Relaxed structures from a DFT study of these cases:
- Ga in place of one Nb atom 0.7 Å below the Si-terminated NbSi2(10-12) surface
- Ga in place of one Nb atom 1.2 Å below the Si-terminated NbSi2(10-12) surface
- Ga in place of one Nb atom 3.3 Å below the Si-terminated NbSi2(10-12) surface
- Ga in place of one Nb atom 4.1 Å below the Si-terminated NbSi2(10-12) surface

They can include metastable forms, forms that only their symmetry keeps from distorting, and reference structures, such as a clean host or a free molecule. Many lattices were held, and may come from another functional. Learned potentials proposed many of the starting structures, and made any amorphous part.

A slab (1 Ga, 23 Nb and 52 Si atoms), relaxed in rev-vdW-DF2 with the first 24 atoms held:
76
Lattice="9.6135 0 0 0 10.6258 0 0 0 23.9" pbc="T T F"
Si 1.15 6.619 5.537
Si 5.957 6.619 5.537
Si 3.553 10.208 5.5
Si 8.36 10.208 5.5
Si 2.403 2.51 5.987
Si 7.21 2.51 5.987
Si 3.657 5.579 6.362
Si 8.464 5.579 6.362
Nb 1.202 9.098 6.381
Nb 6.008 9.098 6.381
Nb 0 1.47 6.812
Nb 4.807 1.47 6.812
Nb 1.202 4.468 7.243
Nb 6.008 4.468 7.243
Si 3.657 7.987 7.262
Si 8.464 7.987 7.262
Si 2.403 0.43 7.637
Si 7.21 0.43 7.637
Si 3.553 3.358 8.124
Si 8.36 3.358 8.124
Si 1.15 6.947 8.087
Si 5.957 6.947 8.087
Si 0 9.874 8.573
Si 4.807 9.874 8.573
Si 1.255 2.303 8.915
Si 6.065 2.306 8.919
Nb 3.598 5.838 8.993
Nb 8.4 5.843 8.977
Nb 2.395 8.828 9.416
Nb 7.205 8.815 9.423
Nb 3.598 1.191 9.83
Nb 8.412 1.197 9.835
Si 1.249 4.712 9.823
Si 6.055 4.73 9.824
Si 0.003 7.809 10.25
Si 4.814 7.812 10.268
Si 8.361 3.699 10.65
Si 1.131 0.076 10.705
Si 5.953 0.082 10.701
Si 3.554 3.692 10.66
Si 2.355 6.633 11.145
Si 7.182 6.658 11.158
Nb 1.208 2.569 11.517
Nb 6.01 2.592 11.532
Si 3.638 9.677 11.571
Si 8.451 9.69 11.562
Nb 0.004 5.587 11.971
Nb 4.802 5.6 11.962
Si 3.661 1.47 12.419
Si 8.458 1.478 12.447
Nb 1.187 8.554 12.519
Nb 5.965 8.6 12.55
Si 2.439 4.487 12.818
Si 7.212 4.529 12.77
Si 5.946 0.526 13.207
Si 1.142 0.461 13.253
Si 3.469 7.451 13.285
Si 8.316 7.469 13.329
Si 9.575 3.409 13.603
Si 4.774 3.405 13.678
Si 6.171 6.426 14.141
Nb 3.568 9.98 14.131
Nb 8.389 9.969 14.118
Si 1.172 6.365 14.227
Nb 2.395 2.314 14.498
Nb 7.187 2.393 14.545
Nb 8.413 5.286 14.934
Si 1.223 9.394 15.248
Si 4.74 7.909 15.325
Si 6.058 9.88 15.295
Si 0.046 1.18 15.36
Si 4.807 1.405 15.367
Ga 3.218 4.915 15.396
Si 5.932 4.405 15.626
Si 9.132 7.758 15.63
Si 0.51 3.521 15.911

A slab (1 Ga, 23 Nb and 52 Si atoms), relaxed in rev-vdW-DF2 with the first 24 atoms held:
76
Lattice="9.6135 0 0 0 10.6258 0 0 0 23.9" pbc="T T F"
Si 1.15 6.619 5.537
Si 5.957 6.619 5.537
Si 3.553 10.208 5.5
Si 8.36 10.208 5.5
Si 2.403 2.51 5.987
Si 7.21 2.51 5.987
Si 3.657 5.579 6.362
Si 8.464 5.579 6.362
Nb 1.202 9.098 6.381
Nb 6.008 9.098 6.381
Nb 0 1.47 6.812
Nb 4.807 1.47 6.812
Nb 1.202 4.468 7.243
Nb 6.008 4.468 7.243
Si 3.657 7.987 7.262
Si 8.464 7.987 7.262
Si 2.403 0.43 7.637
Si 7.21 0.43 7.637
Si 3.553 3.358 8.124
Si 8.36 3.358 8.124
Si 1.15 6.947 8.087
Si 5.957 6.947 8.087
Si 0 9.874 8.573
Si 4.807 9.874 8.573
Si 1.255 2.303 8.924
Si 6.058 2.308 8.927
Nb 3.597 5.837 8.971
Nb 8.401 5.835 8.981
Nb 2.398 8.819 9.418
Nb 7.2 8.831 9.418
Nb 3.604 1.194 9.826
Nb 8.407 1.2 9.835
Si 1.242 4.724 9.823
Si 6.057 4.725 9.825
Si 4.802 7.796 10.237
Si 9.604 7.806 10.225
Si 1.139 0.094 10.701
Si 5.931 0.092 10.699
Si 3.545 3.682 10.7
Si 8.359 3.692 10.681
Si 2.391 6.622 11.159
Si 7.184 6.635 11.154
Nb 1.192 2.581 11.518
Nb 5.98 2.585 11.554
Si 3.665 9.698 11.583
Si 8.47 9.696 11.581
Nb 4.812 5.593 11.966
Nb 9.611 5.611 11.959
Si 8.457 1.498 12.417
Nb 1.19 8.583 12.413
Nb 6.002 8.585 12.443
Si 3.545 1.487 12.46
Si 7.212 4.548 12.792
Si 2.382 4.596 12.778
Si 5.962 0.447 13.237
Si 1.232 0.439 13.274
Si 3.541 7.457 13.319
Si 8.338 7.476 13.291
Si 0.053 3.333 13.769
Si 4.871 3.373 13.755
Si 1.206 6.488 14.208
Nb 3.6 9.97 14.192
Nb 8.398 9.967 14.177
Si 6.014 6.428 14.252
Nb 7.255 2.361 14.5
Nb 8.463 5.288 14.931
Nb 3.61 5.262 14.957
Si 1.226 9 15.049
Ga 2.683 2.174 15.149
Si 6.046 9.013 15.102
Si 0.1 1.321 15.331
Si 5.446 0.802 15.541
Si 6.028 4.411 15.725
Si 4.12 7.679 15.714
Si 8.816 7.733 15.689
Si 1.211 4.649 15.803

A slab (1 Ga, 23 Nb and 52 Si atoms), relaxed in rev-vdW-DF2 with the first 24 atoms held:
76
Lattice="9.6135 0 0 0 10.6258 0 0 0 23.9" pbc="T T F"
Si 1.15 6.619 5.537
Si 5.957 6.619 5.537
Si 3.553 10.208 5.5
Si 8.36 10.208 5.5
Si 2.403 2.51 5.987
Si 7.21 2.51 5.987
Si 3.657 5.579 6.362
Si 8.464 5.579 6.362
Nb 1.202 9.098 6.381
Nb 6.008 9.098 6.381
Nb 0 1.47 6.812
Nb 4.807 1.47 6.812
Nb 1.202 4.468 7.243
Nb 6.008 4.468 7.243
Si 3.657 7.987 7.262
Si 8.464 7.987 7.262
Si 2.403 0.43 7.637
Si 7.21 0.43 7.637
Si 3.553 3.358 8.124
Si 8.36 3.358 8.124
Si 1.15 6.947 8.087
Si 5.957 6.947 8.087
Si 0 9.874 8.573
Si 4.807 9.874 8.573
Si 1.251 2.302 8.935
Si 6.062 2.312 8.933
Nb 3.591 5.829 8.973
Nb 8.39 5.827 8.968
Nb 2.4 8.823 9.387
Nb 7.213 8.812 9.434
Nb 3.606 1.208 9.832
Nb 8.417 1.197 9.849
Si 1.237 4.717 9.836
Si 6.036 4.726 9.83
Si 4.777 7.803 10.222
Si 0.049 7.762 10.264
Si 1.16 0.094 10.676
Si 5.933 0.097 10.722
Si 3.539 3.703 10.688
Si 8.349 3.707 10.695
Si 2.316 6.699 11.091
Si 7.189 6.622 11.154
Si 3.665 9.713 11.542
Nb 1.189 2.578 11.565
Nb 5.994 2.596 11.555
Si 8.405 9.721 11.56
Nb 4.758 5.626 11.974
Nb 9.592 5.623 11.994
Si 3.657 1.482 12.442
Nb 5.973 8.574 12.42
Si 8.441 1.481 12.459
Si 2.362 4.561 12.807
Si 7.162 4.551 12.815
Ga 0.929 8.398 12.951
Si 1.157 0.447 13.281
Si 5.937 0.414 13.315
Si 3.532 7.474 13.322
Si 8.083 7.38 13.44
Si 4.779 3.328 13.801
Si 9.591 3.37 13.779
Nb 3.519 9.944 14.14
Nb 8.338 9.939 14.135
Si 5.925 6.471 14.321
Si 1.174 6.269 14.432
Nb 2.385 2.348 14.52
Nb 7.186 2.32 14.532
Nb 3.575 5.302 14.939
Nb 8.376 5.277 14.983
Si 5.974 9.12 15.105
Si 4.84 1.304 15.336
Si 0.037 1.31 15.363
Si 1.126 9.627 15.398
Si 9.149 7.755 15.644
Si 5.946 4.372 15.697
Si 4.057 7.75 15.714
Si 1.116 4.249 15.787

A slab (1 Ga, 23 Nb and 52 Si atoms), relaxed in rev-vdW-DF2 with the first 24 atoms held:
76
Lattice="9.6135 0 0 0 10.6258 0 0 0 23.9" pbc="T T F"
Si 1.15 6.619 5.537
Si 5.957 6.619 5.537
Si 3.553 10.208 5.5
Si 8.36 10.208 5.5
Si 2.403 2.51 5.987
Si 7.21 2.51 5.987
Si 3.657 5.579 6.362
Si 8.464 5.579 6.362
Nb 1.202 9.098 6.381
Nb 6.008 9.098 6.381
Nb 0 1.47 6.812
Nb 4.807 1.47 6.812
Nb 1.202 4.468 7.243
Nb 6.008 4.468 7.243
Si 3.657 7.987 7.262
Si 8.464 7.987 7.262
Si 2.403 0.43 7.637
Si 7.21 0.43 7.637
Si 3.553 3.358 8.124
Si 8.36 3.358 8.124
Si 1.15 6.947 8.087
Si 5.957 6.947 8.087
Si 0 9.874 8.573
Si 4.807 9.874 8.573
Si 1.252 2.3 8.939
Si 6.063 2.31 8.932
Nb 3.594 5.83 8.972
Nb 8.382 5.81 8.956
Nb 2.387 8.823 9.422
Nb 7.2 8.824 9.426
Nb 3.604 1.205 9.84
Si 1.237 4.707 9.834
Si 6.038 4.717 9.826
Nb 8.419 1.199 9.853
Si 9.579 7.75 10.136
Si 4.779 7.812 10.225
Si 1.162 0.121 10.701
Si 5.934 0.12 10.723
Si 3.547 3.698 10.692
Si 8.36 3.71 10.697
Si 2.375 6.635 11.112
Si 7.179 6.614 11.14
Nb 1.205 2.573 11.577
Nb 6.009 2.606 11.553
Si 3.707 9.742 11.562
Si 8.343 9.762 11.565
Nb 4.778 5.621 11.97
Nb 9.605 5.639 11.976
Ga 0.908 8.427 12.369
Nb 5.997 8.59 12.415
Si 3.67 1.504 12.455
Si 8.464 1.497 12.461
Si 2.367 4.57 12.809
Si 7.183 4.564 12.813
Si 5.991 0.42 13.333
Si 3.614 7.485 13.327
Si 1.191 0.406 13.431
Si 8.142 7.391 13.365
Si 4.799 3.359 13.796
Si 9.607 3.368 13.798
Nb 3.591 9.959 14.148
Nb 8.38 9.935 14.161
Si 5.96 6.511 14.321
Si 1.165 6.405 14.408
Nb 2.401 2.386 14.527
Nb 7.204 2.356 14.524
Nb 3.59 5.338 14.925
Si 1.261 8.902 14.876
Nb 8.401 5.314 14.968
Si 6.029 9.053 15.099
Si 4.849 1.325 15.309
Si 0.026 1.409 15.337
Si 1.15 4.346 15.748
Si 5.964 4.417 15.686
Si 4.054 7.778 15.735
Si 8.789 7.783 15.677

A slab (1 Ga, 23 Nb and 52 Si atoms), relaxed in rev-vdW-DF2 with the first 24 atoms held:
76
Lattice="9.6135 0 0 0 10.6258 0 0 0 23.9" pbc="T T F"
Si 1.15 6.619 5.537
Si 5.957 6.619 5.537
Si 3.553 10.208 5.5
Si 8.36 10.208 5.5
Si 2.403 2.51 5.987
Si 7.21 2.51 5.987
Si 3.657 5.579 6.362
Si 8.464 5.579 6.362
Nb 1.202 9.098 6.381
Nb 6.008 9.098 6.381
Nb 0 1.47 6.812
Nb 4.807 1.47 6.812
Nb 1.202 4.468 7.243
Nb 6.008 4.468 7.243
Si 3.657 7.987 7.262
Si 8.464 7.987 7.262
Si 2.403 0.43 7.637
Si 7.21 0.43 7.637
Si 3.553 3.358 8.124
Si 8.36 3.358 8.124
Si 1.15 6.947 8.087
Si 5.957 6.947 8.087
Si 0 9.874 8.573
Si 4.807 9.874 8.573
Si 1.248 2.274 8.906
Si 6.072 2.305 8.93
Nb 3.577 5.824 8.986
Nb 8.391 5.846 8.981
Nb 2.399 8.814 9.395
Nb 7.197 8.827 9.412
Nb 3.612 1.185 9.827
Si 6.051 4.736 9.83
Si 1.218 4.767 9.84
Nb 8.443 1.232 9.868
Si 4.79 7.811 10.209
Si 9.606 7.816 10.211
Si 1.163 0.055 10.663
Si 5.955 0.107 10.729
Si 3.616 3.71 10.66
Si 8.295 3.761 10.687
Si 2.367 6.651 11.145
Si 7.17 6.647 11.152
Ga 1.439 2.423 11.634
Nb 5.991 2.617 11.557
Si 3.64 9.693 11.555
Si 8.448 9.707 11.552
Nb 4.777 5.628 11.981
Nb 9.594 5.673 11.986
Si 8.327 1.479 12.427
Nb 1.17 8.613 12.402
Nb 5.974 8.585 12.401
Si 3.821 1.403 12.492
Si 7.182 4.613 12.816
Si 2.337 4.65 12.85
Si 3.52 7.489 13.282
Si 8.319 7.497 13.289
Si 6.002 0.399 13.391
Si 1.225 0.278 13.558
Si 4.788 3.428 13.775
Si 9.604 3.53 13.766
Nb 8.391 9.969 14.116
Nb 3.6 9.947 14.166
Si 1.166 6.529 14.324
Si 5.968 6.518 14.315
Nb 2.359 2.416 14.381
Nb 7.205 2.432 14.484
Nb 3.584 5.355 14.986
Nb 8.38 5.384 14.985
Si 6.023 8.944 15.033
Si 1.218 8.912 15.087
Si 9.605 1.504 15.216
Si 4.797 1.451 15.298
Si 5.967 4.434 15.714
Si 1.159 4.457 15.728
Si 3.837 7.781 15.689
Si 8.641 7.818 15.698
